Relaxed crystal structures

Rh2GaTe (P4/nmm), relaxed in PBE:
{"group": "P4/nmm", "origin": 2, "cell": {"a": 4.121, "c": 9.325}, "sites": [["Rh", "4f", 0.75, 0.25, 0.3298], ["Ga", "2c", 0.25, 0.25, 0.5128], ["Te", "2c", 0.25, 0.25, 0.1503]]}

Rh2CdTe (P4/nmm), relaxed in r2SCAN:
{"group": "P4/nmm", "origin": 2, "cell": {"a": 4.109, "c": 10.018}, "sites": [["Rh", "4f", 0.75, 0.25, 0.3045], ["Cd", "2c", 0.25, 0.25, 0.511], ["Te", "2c", 0.25, 0.25, 0.1528]]}

ZrRh2Te (P4/nmm), relaxed in PBE:
{"group": "P4/nmm", "origin": 2, "cell": {"a": 4.525, "c": 8.453}, "sites": [["Rh", "4f", 0.75, 0.25, 0.3141], ["Zr", "2c", 0.25, 0.25, 0.5126], ["Te", "2c", 0.25, 0.25, 0.128]]}

PtRh2Te2 (Cmcm), relaxed in r2SCAN:
{"group": "Cmcm", "cell": {"a": 3.805, "b": 12.538, "c": 7.802}, "sites": [["Pt", "4c", 0, 0.4656, 0.25], ["Rh", "8f", 0, 0.3378, 0.5582], ["Te", "4a", 0, 0, 0], ["Te", "4c", 0, 0.2498, 0.25]]}

Rh2BeTe (P4/nmm), relaxed in PBE:
{"group": "P4/nmm", "origin": 2, "cell": {"a": 3.957, "c": 9.287}, "sites": [["Rh", "4f", 0.75, 0.25, 0.348], ["Be", "2c", 0.25, 0.25, 0.5182], ["Te", "2c", 0.25, 0.25, 0.1658]]}

Rh2InTe (P4/nmm), relaxed in PBE:
{"group": "P4/nmm", "origin": 2, "cell": {"a": 4.211, "c": 9.812}, "sites": [["Rh", "4f", 0.75, 0.25, 0.3071], ["In", "2c", 0.25, 0.25, 0.5134], ["Te", "2c", 0.25, 0.25, 0.1483]]}

BiRh2Te2 (P63/mmc), relaxed in r2SCAN:
{"group": "P6_3/mmc", "cell": {"a": 4.013, "c": 16.897}, "sites": [["Rh", "4e", 0, 0, 0.1617], ["Bi", "2c", "1/3", "2/3", 0.25], ["Te", "4f", "1/3", "2/3", 0.5846]]}

Rh3AsTe3 (Cm), no spin, relaxed in r2SCAN:
{"group": "Im", "cell": {"a": 6.697, "b": 3.857, "c": 11.307, "beta": 93.76}, "sites": [["Rh", "2a", 0, 0, 0], ["Rh", "2a", 1.0134, 0, 0.2876], ["Rh", "2a", 0.0365, 0, 0.7565], ["As", "2a", 0.3642, 0, 0.3768], ["Te", "2a", 0.6684, 0, 0.6514], ["Te", "2a", 0.3585, 0, 0.9025], ["Te", "2a", 0.6828, 0, 0.1327]]}

Rh3AsTe3 (Cm), no spin, relaxed in r2SCAN:
{"group": "Im", "cell": {"a": 6.623, "b": 3.921, "c": 11.324, "beta": 91.85}, "sites": [["Rh", "2a", 0, 0, 0], ["Rh", "2a", 0.9519, 0, 0.2828], ["Rh", "2a", 0.0123, 0, 0.7446], ["Te", "2a", 0.3281, 0, 0.3721], ["Te", "2a", 0.6395, 0, 0.6391], ["As", "2a", 0.3123, 0, 0.8801], ["Te", "2a", 0.6468, 0, 0.1183]]}

Rh3AsTe3 (Cm), relaxed in PBE:
{"group": "Im", "cell": {"a": 6.747, "b": 3.895, "c": 11.295, "beta": 93.74}, "sites": [["Rh", "2a", 0, 0, 0], ["Rh", "2a", 0.0133, 0, 0.2858], ["Rh", "2a", 0.0375, 0, 0.7559], ["As", "2a", 0.3648, 0, 0.3751], ["Te", "2a", 0.6693, 0, 0.6506], ["Te", "2a", 0.3599, 0, 0.9021], ["Te", "2a", 0.6824, 0, 0.1316]]}

Rh3SbTe3 (Cm), relaxed in r2SCAN:
{"group": "Im", "cell": {"a": 6.781, "b": 3.992, "c": 11.277, "beta": 93.03}, "sites": [["Rh", "2a", 0, 0, 0], ["Rh", "2a", 0.98, 0, 0.2707], ["Rh", "2a", 0.016, 0, 0.7361], ["Te", "2a", 0.3448, 0, 0.3659], ["Te", "2a", 0.6513, 0, 0.6323], ["Sb", "2a", 0.3368, 0, 0.8843], ["Te", "2a", 0.6593, 0, 0.1196]]}
